Relaxed point defects in TiAs (P63/mmc)

Each is one defect in a periodic cell, named by the atoms that it adds and removes. Nearby atoms may have rearranged, and its site needn't be the most stable one. Unless it was free, the lattice is the bulk crystal's, which may come from another functional.

One interstitial O atom (As24OTi24, net moment 2 μB), relaxed in r2SCAN with the lattice free:
49
Lattice="-7.322 0 0 -10.9831 0.0009 18.103 -14.6441 6.3439 18.1033" pbc="T T T"
Ti -7.319 0.001 0.062
As -7.319 0.008 4.526
Ti -10.98 2.048 6.089
Ti -7.319 2.11 6.09
As -9.138 1.063 7.596
As -5.5 1.063 7.596
As -7.319 2.109 9.928
As -10.98 2.086 10.604
O -14.641 2.106 11.884
Ti -12.869 1.091 12.086
Ti -9.091 1.091 12.086
Ti -14.641 4.156 12.083
As -16.543 3.211 13.693
As -12.739 3.211 13.693
Ti -16.453 1.067 15.176
Ti -12.829 1.067 15.176
Ti -14.641 4.203 15.181
Ti -18.302 4.225 15.269
As -18.302 2.088 16.663
As -14.641 2.112 16.662
As -20.154 5.296 16.662
As -16.45 5.296 16.662
Ti -20.125 3.17 18.144
Ti -16.479 3.17 18.144
Ti -18.302 6.335 18.134
As -16.463 1.056 19.628
As -12.819 1.056 19.628
As -18.302 4.232 19.622
As -14.641 4.222 19.607
Ti -18.302 2.119 21.054
Ti -14.641 2.137 21.064
Ti -20.15 5.271 21.06
Ti -16.454 5.271 21.06
As -20.124 3.167 22.631
As -16.48 3.167 22.631
As -18.302 6.341 22.601
Ti -23.846 5.32 24.196
Ti -20.08 5.32 24.196
As -21.963 4.226 25.41
As -18.302 4.215 25.697
Ti -23.553 3.31 27.069
Ti -20.373 3.31 27.069
Ti -21.963 6.063 27.065
Ti -25.624 6.342 27.151
As -27.433 5.3 28.705
As -23.815 5.3 28.705
Ti -21.963 4.229 30.122
As -25.624 6.34 31.689
As -29.285 6.258 31.795
